Relaxed structures: amorphous Si79H15N6 at 2.151 g/cm³

A learned potential made each cell by melting and quenching, and DFT then relaxed it at 0 K.

A cell of the glass, at a fixed density (H17N7Si89), relaxed in r2SCAN+rVV10:
113
Lattice="12.638 0 0 0 12.638 0 0 0 12.638" pbc="T T T"
Si 7.623 5.025 0.012
Si 4.08 6.23 0.493
Si 8.758 9.171 0.464
Si 2.192 0.617 0.763
Si 7.061 12.346 0.883
Si 11.531 6.005 1.116
Si 10.842 12.436 1.165
Si 6.99 1.945 1.51
Si 3.094 2.708 1.459
Si 9.467 4.784 1.52
Si 1.262 7.096 1.483
Si 6.082 5.786 1.571
N 2.792 6.235 1.643
Si 11.9 10.414 1.555
Si 4.537 9.87 1.706
H 12.583 2.449 2.222
Si 3.057 11.647 2.211
H 10.608 7.603 2.423
N 2.194 3.777 2.544
Si 9.094 2.633 2.607
H 8.9 5.661 2.62
Si 6.464 10.903 2.631
Si 4.993 2.179 2.729
Si 7.947 9.115 2.758
Si 1.163 10.508 2.869
Si 9.646 0.35 3.023
Si 0.589 3.451 3.122
Si 3.087 5.201 3.064
Si 11.227 8.801 3.092
Si 5.317 4.406 3.315
Si 6.473 7.366 3.278
Si 0.837 8.271 3.477
Si 11.7 5.117 3.648
Si 4.36 8.381 3.601
Si 3.983 0.411 3.919
Si 9.986 3.623 4.632
Si 9.469 9.122 4.595
Si 5.643 11.669 4.725
Si 3.11 6.737 4.847
Si 0.612 11.607 4.829
Si 6.557 5.643 4.922
Si 11.038 12.512 4.902
H 7.413 1.57 5.035
Si 2.044 0.729 5.228
Si 0.771 2.621 5.235
Si 4.229 9.911 5.401
Si 11.996 6.349 5.689
Si 11.269 1.964 5.907
Si 8.615 5.09 5.913
Si 9.754 7.192 5.9
Si 6.868 0.564 5.994
Si 1.332 7.757 5.972
H 2.595 4.948 6.112
Si 1.9 10.113 6.146
Si 9.923 10.831 6.077
Si 4.862 6.174 6.402
H 4.811 9.246 6.604
H 8.014 0.051 6.807
H 5.885 1.259 6.882
Si 1.882 3.877 6.878
H 4.604 5.002 7.29
N 11.659 5.642 7.301
H 5.19 7.305 7.316
Si 1.823 0.824 7.58
Si 12.054 1.269 8.015
Si 10.804 7.056 7.969
H 4.029 11.426 7.96
H 6.651 3.109 8.1
Si 2.535 11.331 8.084
Si 3.345 2.509 8.157
Si 8.735 4.22 8.193
Si 0.299 4.886 8.209
H 7.566 8.6 8.287
Si 10.309 10.261 8.296
Si 1.485 7.705 8.408
H 6.243 11.932 8.518
H 3.769 8.299 8.638
N 7.466 3.193 8.715
Si 12.065 8.795 8.819
N 1.003 6.184 9.132
N 2.941 8.252 9.23
Si 10.999 12.221 9.298
Si 8.49 9.018 9.397
Si 12.009 3.101 9.477
H 6.641 6.001 9.778
Si 6.74 12.514 9.791
H 4.405 5.842 9.944
Si 10.215 4.603 10.082
Si 7.29 2.15 10.157
Si 9.675 7.03 10.151
Si 2.134 11.241 10.343
Si 2.808 2.44 10.457
Si 9.01 12.561 10.477
N 8.853 1.667 10.783
Si 3.009 9.131 10.778
Si 1.188 6.065 10.86
Si 7.492 6.515 10.893
Si 12.541 11.546 10.928
Si 3.462 5.594 11.059
Si 3.351 0.324 11.39
Si 0.587 2.656 11.428
Si 10.099 2.71 11.387
Si 7.13 8.752 11.443
Si 5.498 12 11.712
Si 12.232 4.712 11.887
Si 1.342 8.11 12.011
Si 12.135 9.485 12.042
Si 5.011 9.673 11.965
Si 6.394 3.113 12.132
Si 4.086 3.586 12.121
Si 10.529 7.801 12.258
Si 12.634 0.639 12.534
Si 9.068 11.5 12.596

A cell of the glass, at a fixed density (H17N7Si90), relaxed in r2SCAN+rVV10:
114
Lattice="12.6831 0 0 0 12.6831 0 0 0 12.6831" pbc="T T T"
H 5.221 5.178 0.143
Si 8.758 9.658 0.213
Si 3.211 9.06 0.335
H 7.586 12.628 0.315
H 0.332 3.389 0.436
H 3.189 1.593 0.501
H 3.036 5.639 0.769
H 9.31 0.494 0.915
H 1.135 0.695 1.194
Si 6.435 9.134 1.182
Si 12.448 10.375 1.245
N 5.98 10.799 1.271
Si 4.896 12.08 1.636
Si 6.932 4.622 1.947
Si 11.77 6.764 2.037
Si 10.183 10.336 2.01
Si 0.191 12.568 2.01
Si 10.595 3.272 2.107
Si 7.86 6.818 2.122
Si 9.425 12.506 2.246
Si 0.598 8.508 2.426
Si 2.89 8.191 2.468
H 6.237 0.271 2.555
H 0.981 4.141 2.6
H 3.333 6.778 2.633
N 6.792 8.24 2.612
Si 11.16 1.172 2.903
Si 12.306 4.672 2.933
Si 8.556 3.626 3.401
Si 9.827 7.149 3.401
Si 3.551 11.78 3.474
Si 7.472 12.604 3.501
Si 3.997 9.576 3.961
Si 1.309 12.244 4.023
Si 10.339 9.279 4.101
Si 6.188 8.851 4.188
H 11.387 1.319 4.375
Si 7.438 1.932 4.625
H 4.324 5.16 4.61
Si 12.59 8.737 4.567
Si 7.167 10.888 5.045
Si 5.148 2.209 5.162
Si 12.407 5.071 5.282
Si 3.77 0.392 5.408
Si 10.223 6.266 5.536
Si 1.07 10.435 5.489
Si 8.841 4.444 5.637
Si 4.636 4.341 5.823
Si 0.938 7.013 5.782
Si 1.54 1.021 5.884
Si 9.233 10.27 5.855
Si 5.76 7.412 6.094
Si 3.176 9.714 6.118
H 11.216 1.022 6.365
N 7.852 1.852 6.363
Si 0.985 3.24 6.42
Si 3.342 7.461 6.479
Si 6.714 5.24 6.554
N 9.825 3.494 6.819
N 10.488 0.689 6.998
Si 6.279 1.483 7.077
Si 4.191 11.52 7.134
Si 6.45 11.83 7.124
Si 10.543 11.632 7.238
Si 9.278 1.919 7.311
Si 11.321 4.211 7.308
Si 2.821 4.361 7.324
Si 12.67 10.652 7.497
N 12.473 3.007 7.701
Si 9.569 6.911 7.768
Si 8.661 9.023 7.782
Si 0.942 0.055 8.044
Si 0.407 7.392 8.048
Si 6.448 8.263 8.238
Si 2.566 6.49 8.424
N 0.233 9.128 8.443
Si 7.49 6.147 8.634
Si 11.361 5.95 8.891
Si 3.011 12.247 8.959
Si 12.605 1.923 9.061
Si 9.571 10.653 9.114
Si 7.759 12.013 9.095
Si 5.557 2.326 9.254
Si 3.533 3.461 9.359
Si 8.757 1.451 9.581
Si 5.126 9.329 9.986
Si 0.917 9.267 10.061
Si 2.938 10.354 10.246
Si 4.622 0.498 10.331
Si 3.639 5.597 10.301
Si 1.653 2.538 10.444
Si 6.101 11.374 10.532
Si 10.833 1.764 10.681
Si 7.149 2.479 10.947
Si 7.66 5.945 11.018
Si 11.45 5.236 11.206
H 1.86 1.306 11.262
Si 10.23 10.517 11.306
H 11.487 0.672 11.455
Si 5.44 6.069 11.644
H 6.747 1.328 11.816
Si 1.563 7.876 11.839
H 10.447 11.903 11.787
Si 0.711 4.108 11.867
Si 12.121 9.236 11.887
Si 5.179 8.28 12.101
Si 2.258 5.731 12.189
Si 10.221 3.503 12.314
Si 7.954 4.104 12.421
Si 2.453 11.181 12.411
Si 3.868 0.429 12.546
Si 11.091 7.132 12.501
Si 8.733 7.35 12.608
Si 7.072 11.298 12.627

A cell of the glass, at a fixed density (H17N7Si90), relaxed in r2SCAN+rVV10:
114
Lattice="12.6831 0 0 0 12.6831 0 0 0 12.6831" pbc="T T T"
Si 2.217 4.156 0.065
Si 4.687 9.172 0.141
Si 0.164 2.088 0.221
Si 8.978 1.031 0.725
Si 8.717 5.217 0.748
Si 11.899 6.797 0.717
H 1.942 8.338 0.909
H 8.206 9.624 1.059
Si 11.401 10.671 1.222
Si 6.114 2.372 1.536
Si 9.571 3.061 1.653
H 0.11 10.546 1.794
Si 1.107 7.558 1.866
Si 10.089 6.557 2.119
H 9.407 7.894 2.206
Si 7.202 0.443 2.317
Si 2.328 3.617 2.29
Si 7.555 3.983 2.346
H 6.733 6.882 2.321
Si 3.647 0.147 2.356
Si 0.586 2.046 2.517
Si 4.672 9.445 2.483
Si 4.197 2.401 2.81
Si 2.293 5.83 3.007
Si 5.551 11.528 2.977
Si 11.154 2.567 3.26
Si 5.902 7.652 3.291
Si 10.397 11.255 3.41
Si 1.597 0.165 3.498
Si 0.781 8.951 3.776
Si 3.078 8.846 4.238
Si 12.673 11.158 4.175
Si 4.027 6.694 4.32
Si 10.21 0.721 4.389
Si 10.505 6.259 4.388
Si 6.844 1.119 4.561
Si 7.614 4.487 4.627
Si 11.615 4.194 4.785
Si 0.858 5.543 4.763
Si 4.821 2.181 5.049
Si 7.219 8.408 5.042
Si 8.676 10.265 5.008
Si 6.656 11.598 5.084
Si 12.336 7.496 5.18
Si 2.813 0.957 5.428
Si 8.461 6.503 5.408
N 8.823 3.606 5.614
Si 8.621 1.868 5.759
N 12.579 11.595 5.918
Si 5.841 4.096 6.147
Si 11.457 0.251 6.267
Si 2.778 9.686 6.394
Si 12.102 2.552 6.485
Si 4.205 5.777 6.493
Si 1.985 4.891 6.643
Si 1.757 2.59 6.694
Si 3.334 11.919 6.919
Si 0.857 10.74 7.023
N 8.858 6.04 7.081
Si 5.6 11.27 7.139
Si 8.741 4.31 7.222
Si 6.404 9.022 7.216
Si 8.813 9.466 7.327
N 6.984 3.988 7.521
Si 11.975 7.409 7.485
Si 9.667 7.343 7.9
Si 8.435 1.3 8.13
Si 0.065 5.259 8.084
Si 10.981 3.599 8.247
Si 4.901 7.329 8.158
Si 10.371 0.025 8.353
Si 2.935 8.635 8.552
Si 6.37 0.222 8.652
Si 2.667 2.536 8.828
Si 1.867 11.928 8.766
Si 9.955 10.547 9.146
Si 6.417 3.854 9.177
Si 4.911 2.006 9.343
H 2.588 3.945 9.306
Si 0.593 8.237 9.284
H 9.449 7.231 9.379
Si 11.446 1.681 9.624
Si 1.085 1.16 9.808
Si 5.811 6.029 9.923
H 7.217 9.316 9.87
Si 8.339 2.84 10.135
Si 3.005 10.399 10.101
Si 0.611 6.042 10.183
H 7.059 6.693 10.393
H 2.032 5.735 10.512
Si 11.827 9.823 10.471
Si 8.129 10.255 10.611
Si 6.708 12.073 10.807
H 3.804 4.23 11.113
H 4.862 6.019 11.074
H 2.058 9.925 11.166
Si 4.676 11.158 11.556
Si 4.468 2.104 11.688
Si 7.382 1.455 11.78
N 3.497 3.532 11.789
Si 10.878 1.313 11.896
Si 9.915 3.734 11.892
Si 12.071 4.956 11.897
Si 11.973 11.813 11.884
Si 1.31 0.333 11.961
H 8.045 7.648 12.35
H 3.674 8.239 12.259
N 0.563 3.723 12.351
N 6.004 2.31 12.477
Si 11.037 8.788 12.485
Si 8.703 8.983 12.488
H 2.337 5.633 12.645
H 6.003 8.495 12.645
Si 3.503 0.167 12.66

A cell of the glass, at a fixed density (H17N7Si90), relaxed in r2SCAN+rVV10:
114
Lattice="12.6831 0 0 0 12.6831 0 0 0 12.6831" pbc="T T T"
H 1.285 2.942 0.045
H 11.598 4.004 0.248
Si 9.665 12.652 0.198
Si 6.517 4.621 0.334
Si 7.543 9.871 0.308
Si 4.267 10.589 0.322
Si 0.562 8.425 0.454
Si 5.418 12.645 0.505
H 8.826 3.022 0.589
Si 1.182 6.14 0.644
Si 3.314 7.119 0.617
Si 7.958 7.646 0.564
Si 7.438 2.541 0.869
H 3.417 3.557 0.877
Si 10.163 7.701 1.016
H 12.3 12.204 1.655
Si 0.953 11.553 1.874
H 9.498 4.002 2.076
Si 7.179 6.028 2.069
H 10.81 1.767 2.517
Si 4.555 9.908 2.466
Si 6.881 10.349 2.521
Si 9.813 0.665 2.595
H 0.154 3.712 2.581
Si 0.289 5.197 2.622
Si 10.987 6.308 2.572
Si 0.466 9.349 2.606
Si 3.867 7.699 2.786
Si 6.065 12.508 2.77
H 2.339 1.504 2.964
Si 7.623 1.524 3.003
Si 9.104 5.096 3.012
Si 10.948 8.632 3.059
Si 2.132 0.093 3.43
Si 5.876 6.942 3.749
N 10.305 12.321 3.931
Si 1.889 8.061 3.994
H 9.736 11.471 3.959
Si 4.223 11.911 4.063
Si 6.759 8.968 4.441
H 10.352 2.893 4.477
H 2.892 3.962 4.61
H 5.316 4.237 4.71
Si 0.731 6.15 4.744
Si 9.303 3.857 4.962
Si 7.686 2.213 5.278
Si 10.487 8.508 5.339
Si 0.928 0.076 5.414
Si 4.843 9.994 5.353
Si 11.273 12.358 5.404
Si 5.403 5.489 5.517
H 7.63 12.08 5.534
Si 2.449 4.893 5.692
H 8.615 1.197 5.852
Si 2.789 9.07 5.868
N 3.792 5.948 6.037
Si 8.359 9.13 6.168
Si 4.272 0.228 6.263
H 4.813 3.119 6.257
Si 11.634 6.642 6.321
Si 11.664 10.243 6.292
Si 5.709 1.985 6.582
Si 1.279 10.695 6.582
Si 10.25 4.776 6.832
Si 7.625 11.304 6.807
Si 2.227 1.263 6.954
Si 3.551 7.264 7.17
Si 5.359 11.085 7.329
Si 10.69 0.572 7.536
Si 2.304 3.527 7.595
Si 6.167 5.194 7.755
Si 10.981 2.831 8.058
Si 8.505 5.6 8.134
Si 7.869 7.911 8.104
Si 5.578 7.379 8.346
Si 12.407 7.642 8.384
Si 11.354 9.818 8.577
Si 8.742 12.237 8.613
Si 4.407 3.892 8.803
Si 5.493 1.821 8.949
Si 2.029 7.182 8.948
Si 1.317 10.99 8.95
Si 1.66 0.755 9.144
Si 0.48 3.1 9.106
Si 4.653 10.743 9.542
N 12.327 10.946 9.49
Si 12.044 12.673 9.455
N 8.405 8.606 9.658
Si 9.311 10.117 9.732
Si 2.721 9.328 9.776
Si 3.902 0.319 9.921
Si 7.598 1.266 9.892
Si 9.538 2.594 9.926
N 2.029 5.907 10.177
Si 9.472 5.621 10.267
Si 11.433 6.944 10.404
N 0.062 3.968 10.583
Si 3.314 4.754 10.684
Si 5.706 7.441 10.665
N 9.839 4.036 10.92
Si 8.002 7.332 10.912
Si 0.567 5.575 11.088
Si 10.932 1.152 11.253
Si 5.708 9.689 11.414
Si 11.376 3.45 11.569
H 7.56 4.928 11.979
Si 11.275 8.738 11.997
Si 9.651 10.461 12.034
Si 4.775 5.854 12.062
Si 2.496 9.149 12.085
Si 7.446 0.625 12.179
Si 3.492 0.791 12.164
Si 2.718 3.045 12.333
Si 1.989 11.575 12.428

A cell of the glass, at a fixed density (H16N6Si86), relaxed in r2SCAN+rVV10:
108
Lattice="12.476 0 0 0 12.476 0 0 0 12.476" pbc="T T T"
Si 4.027 3.571 0.084
Si 10.4 1.346 0.241
Si 3.957 5.941 0.227
Si 1.173 9.304 0.216
Si 1.947 2.384 0.294
Si 8.518 8.342 0.263
N 8.352 4.708 0.609
Si 12.445 5.709 0.569
Si 6.263 9.049 0.559
Si 11.993 10.822 0.759
Si 5.837 2.328 0.909
Si 9.721 10.22 1.043
Si 7.994 6.309 1.266
Si 5.719 6.872 1.438
Si 6.115 11.221 1.438
Si 2.157 6.158 1.648
Si 7.767 3.452 1.734
Si 3.863 11.612 1.682
H 8.973 11.287 1.778
Si 9.618 2.094 2.283
Si 1.635 8.303 2.304
Si 0.982 1.996 2.436
Si 4.539 1.291 2.577
Si 0.288 12.148 2.62
Si 11.267 5.661 2.742
Si 11.507 3.278 3.108
Si 2.732 10.214 3.148
Si 6.354 0.042 3.426
Si 8.946 6.171 3.408
H 11.498 12.288 3.416
Si 3.018 5.03 3.596
Si 5.283 5.974 3.558
N 1.386 11.25 3.642
Si 2.899 2.631 3.736
Si 7.211 4.596 3.792
Si 10.016 9.569 3.848
Si 0.173 7.322 3.938
Si 8.536 0.856 3.985
Si 5.961 7.904 4.685
Si 8.424 8.02 4.8
Si 4.269 9.553 4.783
Si 9.034 11.284 4.951
Si 1.497 5.889 5.251
Si 5.396 11.516 5.291
Si 1.286 11.574 5.329
Si 11.235 2.778 5.369
Si 11.794 9 5.366
Si 8.968 2.213 5.87
Si 12.155 0.683 6.04
Si 7.288 3.816 6.037
N 0.577 10.108 5.959
Si 3.177 2.282 6.085
H 10.909 12.261 6.152
Si 3.412 12.369 6.239
Si 0.04 4.453 6.404
Si 7.31 11.059 6.567
Si 5.412 7.758 6.927
Si 3.358 8.93 6.859
Si 5.111 3.274 6.961
H 0.617 10.04 6.977
H 9.053 1.385 7.107
Si 2.507 6.787 7.235
Si 8.676 7.633 7.19
H 11.754 5.4 7.273
H 10.125 10.124 7.319
Si 10.714 8.731 7.432
Si 4.612 5.599 7.48
H 7.577 12.168 7.526
H 9.765 4.76 7.561
Si 8.378 5.31 7.59
Si 1.521 3.226 7.683
Si 6.978 9.154 7.899
Si 0.545 1.183 8.174
Si 3.576 10.927 8.16
H 10.168 0.552 8.854
Si 4.487 1.833 8.97
Si 2.541 0.379 9.142
H 0.082 10.511 9.183
H 7.296 0.761 9.283
H 8.679 10.162 9.402
Si 5.603 10.509 9.358
H 7.216 3.216 9.467
Si 11.69 9.329 9.503
H 10.571 6.529 9.58
Si 1.981 6.718 9.562
Si 11.253 1.135 9.686
Si 7.498 4.678 9.68
Si 5.293 5.51 9.697
Si 1.827 4.374 9.771
Si 6.037 0.307 9.927
H 8.87 0.265 10.265
Si 3.997 3.671 10.293
Si 9.602 9.742 10.497
Si 4 7.178 10.707
Si 0.424 7.907 10.935
Si 10.248 6.704 11.031
Si 10.723 3.002 11.118
N 9.277 8.149 11.164
Si 4.703 9.416 11.236
Si 1.935 0.385 11.442
Si 9.064 4.725 11.471
Si 0.416 3.802 11.649
Si 12.075 0.07 11.671
Si 8.814 12.448 11.705
N 11.806 6.852 11.844
N 9.259 10.774 11.83
Si 6.555 0.383 12.238
Si 2.924 10.809 12.171

A cell of the glass, at a fixed density (H17N7Si89), relaxed in r2SCAN+rVV10:
113
Lattice="12.638 0 0 0 12.638 0 0 0 12.638" pbc="T T T"
H 7.431 4.017 0.059
Si 0.497 7.316 0.068
H 5.74 2.326 0.38
Si 9.311 7.668 0.407
Si 2.554 8.376 0.451
Si 3.17 4.861 0.68
Si 6.922 7.972 0.744
Si 9.157 0.588 0.996
Si 5.361 1.093 1.109
H 12.394 1.357 1.07
Si 6.227 10.244 1.275
H 3.375 3.61 1.449
Si 1.985 10.456 1.397
Si 12.286 10.724 1.381
Si 8.517 11.015 1.494
Si 11.435 0.329 1.58
Si 11.284 7.321 1.738
H 2.056 1.73 1.774
Si 3.456 6.819 1.923
H 7.668 3.293 2
Si 3.384 1.262 2.241
Si 11.299 4.952 2.195
N 6.473 0.953 2.443
Si 5.766 6.824 2.384
Si 7.949 1.916 2.467
H 1.721 4.046 2.583
H 3.21 12.462 2.609
H 6.222 5.426 2.651
Si 11.591 9.244 3.19
Si 0.767 4.873 3.374
Si 5.368 10.422 3.574
Si 2.072 6.822 3.834
Si 2.187 10.621 3.802
Si 9.797 10.767 3.837
Si 11.187 0.323 3.901
H 8.433 2.012 3.867
Si 6.323 12.616 3.866
Si 4.111 1.993 4.305
H 4.547 3.414 4.274
Si 5.879 8.157 4.257
N 3.818 10.652 4.443
H 7.7 12.531 4.43
Si 0.953 8.766 4.583
H 10.519 7.322 4.732
Si 0.775 12.395 4.664
N 5.366 0.939 4.958
H 6.704 3.418 5.124
Si 0.517 3.452 5.213
Si 11.01 2.472 5.287
Si 3.968 7.022 5.255
Si 2.064 1.675 5.352
H 3.77 4.723 5.655
Si 7.617 7.997 5.765
N 4.399 5.488 5.885
Si 9.691 6.87 5.895
Si 8.506 10.171 5.959
Si 9.552 4.459 6.067
Si 4.149 10.616 6.201
Si 7.315 3.817 6.431
Si 6.016 0.766 6.568
Si 6.458 11.13 6.811
Si 0.216 12.111 6.923
Si 1.601 8.31 6.995
Si 5.527 5.252 7.213
Si 11.399 1.356 7.298
Si 4.027 8.572 7.31
Si 0.801 4.285 7.377
N 10.289 7.684 7.377
Si 3.074 1.319 7.479
Si 6.238 7.42 7.605
Si 2.441 11.798 7.64
N 4.802 1.321 7.666
Si 7.704 1.899 7.732
Si 9.828 9.364 7.82
Si 0.858 6.45 8.147
Si 9.474 0.41 8.212
Si 10.045 4.588 8.359
Si 11.697 10.715 8.356
Si 11.135 6.667 8.546
Si 2.431 3.212 8.59
Si 11.847 3.187 8.662
Si 0.801 9.325 9.027
Si 5.762 1.626 9.11
Si 4.148 4.689 9.097
Si 6.535 10.596 9.146
Si 4.38 9.528 9.493
Si 7.351 7.187 9.667
Si 8.399 9.309 9.795
Si 2.449 10.818 9.783
Si 8.495 5.09 10.035
Si 2.469 6.192 9.964
N 10.989 7.23 10.196
Si 10.283 1.069 10.322
Si 11.875 11.988 10.415
Si 6.511 12.5 10.504
Si 5.025 3.195 10.626
Si 1.749 2.569 10.735
Si 1.465 0.233 10.828
Si 12.283 8.276 10.788
Si 11.912 2.75 10.96
Si 3.763 7.894 11.071
Si 7.32 3.44 11.324
Si 10.127 6.193 11.358
Si 8.286 1.175 11.505
Si 5.914 7.045 11.491
Si 1.358 5.177 11.877
H 5.947 5.605 11.854
Si 11.517 10.211 11.87
Si 9.267 9.795 12.086
Si 2.873 11.662 12.207
H 4.29 4.828 12.334
Si 11.729 4.653 12.418
Si 5.256 11.845 12.37
